Relaxed surfaces of Au3Cu6Be2Zn4 (C2/m)

Miller indices refer to the conventional cell with roughly a = 7.9 Å, b = 11.3 Å, c = 5.5 Å, beta = 129.9°. A slab's termination, or an adsorbate's site, needn't be the most stable one. Unless it was free, the lattice is the bulk crystal's, which may come from another functional.

A (13-2) slab with C added as an adsorbate (12 Au, 8 Be, 1 C, 24 Cu and 16 Zn atoms), relaxed in r2SCAN with the first 30 atoms held:
61
Lattice="7.0937 0 0 -3.2708 12.5796 0 0 0 20.982" pbc="T T F"
Zn 3.235 5.811 5.68
Zn 2.033 1.6 5.792
Zn 0.556 6.725 5.77
Au 1.208 4.085 5.912
Zn 1.766 10.934 5.888
Au -3.241 12.514 5.923
Cu -1.293 5.002 5.96
Cu 5.126 7.484 6.022
Cu 4.647 0.926 6.097
Cu 3.938 3.27 6.135
Au 2.646 8.363 6.092
Cu -0.728 11.635 6.073
Be 6.347 2.597 6.189
Cu -0.029 9.189 6.151
Be 4.384 10.121 6.166
Be 5.012 2.345 8.026
Zn -0.82 6.607 8.035
Cu 0.302 1.649 8.108
Cu -0.399 4.043 8.124
Au 4.178 5.063 8.067
Cu 1.681 5.901 8.132
Au -1.739 9.104 8.144
Au 3.041 0.817 8.237
Zn 2.218 3.336 8.185
Cu 2.873 10.021 8.179
Zn 0.371 10.787 8.176
Zn -2.301 11.727 8.228
Cu 2.264 12.464 8.164
Be 3.406 7.564 8.276
Cu 1.037 8.258 8.304
Au 5.678 1.471 10.234
Cu 4.462 6.601 10.192
Be 2.127 7.279 10.237
Cu 1.251 0.708 10.267
Zn 0.666 3.17 10.259
Zn 5.108 4.079 10.307
Cu 2.611 4.832 10.3
Au 0.135 5.789 10.321
Cu 3.859 8.968 10.332
Zn 3.31 11.5 10.299
Cu 3.205 2.379 10.356
Au 1.369 9.676 10.431
Cu -1.181 10.885 10.419
Be 0.482 12.546 10.441
Zn -0.801 8.276 10.484
C 0.145 11.744 11.984
Be 1.004 4.751 12.344
Cu 4.153 1.173 12.438
Cu 6.187 3.136 12.403
Cu 5.557 5.584 12.353
Au 2.898 6.367 12.436
Be -1.264 12.545 12.446
Cu 0.404 7.321 12.47
Cu 1.906 11.334 12.515
Au 1.63 2.355 12.56
Zn 3.758 3.806 12.609
Cu -0.221 9.843 12.559
Au 4.319 10.603 12.618
Zn 6.757 0.649 12.686
Zn -2.074 8.019 12.763
Zn 2.358 8.849 12.869

A (13-2) slab with C added as an adsorbate (12 Au, 8 Be, 1 C, 24 Cu and 16 Zn atoms), relaxed in r2SCAN with the first 30 atoms held:
61
Lattice="7.0937 0 0 -3.2708 12.5796 0 0 0 20.982" pbc="T T F"
Zn 3.235 5.811 5.68
Zn 2.033 1.6 5.792
Zn 0.556 6.725 5.77
Au 1.208 4.085 5.912
Zn 1.766 10.934 5.888
Au -3.241 12.514 5.923
Cu -1.293 5.002 5.96
Cu 5.126 7.484 6.022
Cu 4.647 0.926 6.097
Cu 3.938 3.27 6.135
Au 2.646 8.363 6.092
Cu -0.728 11.635 6.073
Be 6.347 2.597 6.189
Cu -0.029 9.189 6.151
Be 4.384 10.121 6.166
Be 5.012 2.345 8.026
Zn -0.82 6.607 8.035
Cu 0.302 1.649 8.108
Cu -0.399 4.043 8.124
Au 4.178 5.063 8.067
Cu 1.681 5.901 8.132
Au -1.739 9.104 8.144
Au 3.041 0.817 8.237
Zn 2.218 3.336 8.185
Cu 2.873 10.021 8.179
Zn 0.371 10.787 8.176
Zn -2.301 11.727 8.228
Cu 2.264 12.464 8.164
Be 3.406 7.564 8.276
Cu 1.037 8.258 8.304
Be 2.082 7.293 10.125
Cu 4.456 6.615 10.155
Au 5.739 1.504 10.252
Cu 3.237 2.377 10.317
Zn 0.735 3.115 10.283
Zn 5.112 4.081 10.32
Cu 2.633 4.834 10.333
Au 0.136 5.725 10.334
Cu 3.803 8.971 10.332
Zn 3.263 11.546 10.317
Cu 1.382 0.6 10.366
Au 1.303 9.827 10.395
Cu -1.227 10.781 10.366
Be 0.544 12.457 10.428
Zn -0.74 8.213 10.517
Au 2.749 6.59 12.342
Be -0.836 12.185 12.302
Cu 4.151 1.296 12.388
Cu 1.528 11.531 12.401
Cu -0.829 3.351 12.51
Be 1.353 4.6 12.515
Cu 5.161 5.736 12.464
Cu -0.345 9.803 12.54
Au 1.655 2.118 12.595
Zn 3.67 3.785 12.574
Au 4.229 10.779 12.602
Zn 6.619 0.683 12.75
Cu 0.176 7.143 12.722
Zn 4.823 8.213 12.733
C -0.201 5.203 12.777
Zn 2.093 9.041 12.837

A (13-2) slab (12 Au, 8 Be, 24 Cu and 16 Zn atoms), relaxed in r2SCAN with the first 30 atoms held:
60
Lattice="7.0937 0 0 -3.2708 12.5796 0 0 0 20.982" pbc="T T F"
Zn 3.235 5.811 5.68
Zn 2.033 1.6 5.792
Zn 0.556 6.725 5.77
Au 1.208 4.085 5.912
Zn 1.766 10.934 5.888
Au -3.241 12.514 5.923
Cu -1.293 5.002 5.96
Cu 5.126 7.484 6.022
Cu 4.647 0.926 6.097
Cu 3.938 3.27 6.135
Au 2.646 8.363 6.092
Cu -0.728 11.635 6.073
Be 6.347 2.597 6.189
Cu -0.029 9.189 6.151
Be 4.384 10.121 6.166
Be 5.012 2.345 8.026
Zn -0.82 6.607 8.035
Cu 0.302 1.649 8.108
Cu -0.399 4.043 8.124
Au 4.178 5.063 8.067
Cu 1.681 5.901 8.132
Au -1.739 9.104 8.144
Au 3.041 0.817 8.237
Zn 2.218 3.336 8.185
Cu 2.873 10.021 8.179
Zn 0.371 10.787 8.176
Zn -2.301 11.727 8.228
Cu 2.264 12.464 8.164
Be 3.406 7.564 8.276
Cu 1.037 8.258 8.304
Au 5.722 1.441 10.25
Cu 4.447 6.567 10.19
Be 2.078 7.259 10.206
Cu 3.216 2.357 10.341
Zn 0.697 3.093 10.26
Zn 5.103 4.039 10.311
Cu 2.606 4.81 10.303
Au 0.124 5.714 10.337
Cu 3.801 8.927 10.346
Zn 3.275 11.5 10.307
Cu 1.369 0.595 10.385
Zn -0.783 8.216 10.441
Au 1.306 9.784 10.416
Cu -1.224 10.776 10.362
Be 0.498 12.462 10.444
Be 1.082 4.705 12.326
Be -0.838 12.22 12.295
Cu 4.122 1.326 12.398
Cu 6.212 3.183 12.405
Cu 5.528 5.64 12.35
Au 2.858 6.452 12.407
Cu 0.378 7.342 12.447
Cu 1.559 11.559 12.362
Cu -0.309 9.833 12.522
Au 1.634 2.319 12.578
Zn 3.729 3.891 12.603
Au 4.283 10.749 12.587
Zn 6.719 0.646 12.717
Zn 4.948 8.097 12.708
Zn 2.268 9.013 12.782

A (13-2) slab with CO added as an adsorbate (12 Au, 8 Be, 1 C, 24 Cu, 1 O and 16 Zn atoms), relaxed in r2SCAN with the first 30 atoms held:
62
Lattice="7.0937 0 0 -3.2708 12.5796 0 0 0 20.982" pbc="T T F"
Zn 3.235 5.811 5.68
Zn 2.033 1.6 5.792
Zn 0.556 6.725 5.77
Au 1.208 4.085 5.912
Zn 1.766 10.934 5.888
Au -3.241 12.514 5.923
Cu -1.293 5.002 5.96
Cu 5.126 7.484 6.022
Cu 4.647 0.926 6.097
Cu 3.938 3.27 6.135
Au 2.646 8.363 6.092
Cu -0.728 11.635 6.073
Be 6.347 2.597 6.189
Cu -0.029 9.189 6.151
Be 4.384 10.121 6.166
Be 5.012 2.345 8.026
Zn -0.82 6.607 8.035
Cu 0.302 1.649 8.108
Cu -0.399 4.043 8.124
Au 4.178 5.063 8.067
Cu 1.681 5.901 8.132
Au -1.739 9.104 8.144
Au 3.041 0.817 8.237
Zn 2.218 3.336 8.185
Cu 2.873 10.021 8.179
Zn 0.371 10.787 8.176
Zn -2.301 11.727 8.228
Cu 2.264 12.464 8.164
Be 3.406 7.564 8.276
Cu 1.037 8.258 8.304
Zn 0.678 3.089 10.237
Cu 4.437 6.553 10.198
Be 2.081 7.247 10.204
Au 5.709 1.428 10.254
Zn 5.095 4.032 10.304
Cu 2.6 4.793 10.305
Au 0.124 5.708 10.326
Cu 3.791 8.913 10.328
Zn 3.283 11.485 10.276
Cu 1.368 0.598 10.426
Cu 3.212 2.342 10.359
Zn -0.794 8.198 10.434
Au 1.292 9.779 10.417
Cu -1.222 10.778 10.39
Be 0.489 12.463 10.408
Cu 5.539 5.619 12.349
Cu 1.644 11.547 12.327
Be -0.825 12.207 12.302
Cu 4.151 1.351 12.436
Cu 6.185 3.159 12.408
Be 1.014 4.744 12.361
Au 2.845 6.427 12.407
Cu 0.371 7.309 12.458
Cu -0.323 9.757 12.509
Au 1.621 2.415 12.57
Zn 3.744 3.896 12.624
Au 4.247 10.685 12.571
Zn 6.786 0.642 12.676
Zn 4.929 8.054 12.696
Zn 2.255 8.977 12.784
C -0.041 12.354 13.806
O 0.283 12.363 14.922

A (13-2) slab with CO added as an adsorbate (12 Au, 8 Be, 1 C, 24 Cu, 1 O and 16 Zn atoms), relaxed in r2SCAN with the first 30 atoms held:
62
Lattice="7.0937 0 0 -3.2708 12.5796 0 0 0 20.982" pbc="T T F"
Zn 3.235 5.811 5.68
Zn 2.033 1.6 5.792
Zn 0.556 6.725 5.77
Au 1.208 4.085 5.912
Zn 1.766 10.934 5.888
Au -3.241 12.514 5.923
Cu -1.293 5.002 5.96
Cu 5.126 7.484 6.022
Cu 4.647 0.926 6.097
Cu 3.938 3.27 6.135
Au 2.646 8.363 6.092
Cu -0.728 11.635 6.073
Be 6.347 2.597 6.189
Cu -0.029 9.189 6.151
Be 4.384 10.121 6.166
Be 5.012 2.345 8.026
Zn -0.82 6.607 8.035
Cu 0.302 1.649 8.108
Cu -0.399 4.043 8.124
Au 4.178 5.063 8.067
Cu 1.681 5.901 8.132
Au -1.739 9.104 8.144
Au 3.041 0.817 8.237
Zn 2.218 3.336 8.185
Cu 2.873 10.021 8.179
Zn 0.371 10.787 8.176
Zn -2.301 11.727 8.228
Cu 2.264 12.464 8.164
Be 3.406 7.564 8.276
Cu 1.037 8.258 8.304
Au 5.701 1.44 10.242
Zn 0.679 3.091 10.25
Be 2.076 7.237 10.157
Cu 3.218 2.372 10.327
Zn 5.107 4.059 10.332
Cu 2.592 4.809 10.271
Cu 4.471 6.548 10.28
Cu 3.76 8.909 10.293
Zn 3.276 11.508 10.31
Cu 1.366 0.597 10.367
Au 0.114 5.725 10.376
Au 1.291 9.824 10.401
Cu -1.255 10.763 10.357
Zn -0.749 8.203 10.464
Be 0.465 12.452 10.457
Be 1.135 4.595 12.293
Be -0.891 12.2 12.301
Cu 4.094 1.299 12.383
Cu 6.188 3.133 12.403
Au 2.75 6.429 12.388
Cu 1.51 11.534 12.383
Cu 5.517 5.577 12.489
Cu -0.365 9.81 12.513
Au 1.617 2.245 12.565
Zn 3.686 3.87 12.589
Zn 4.774 8.149 12.572
Au 4.22 10.742 12.602
Zn 6.671 0.626 12.723
Cu 0.265 7.283 12.662
Zn 2.155 8.99 12.797
C -0.732 6.285 14.087
O -0.725 6.26 15.241
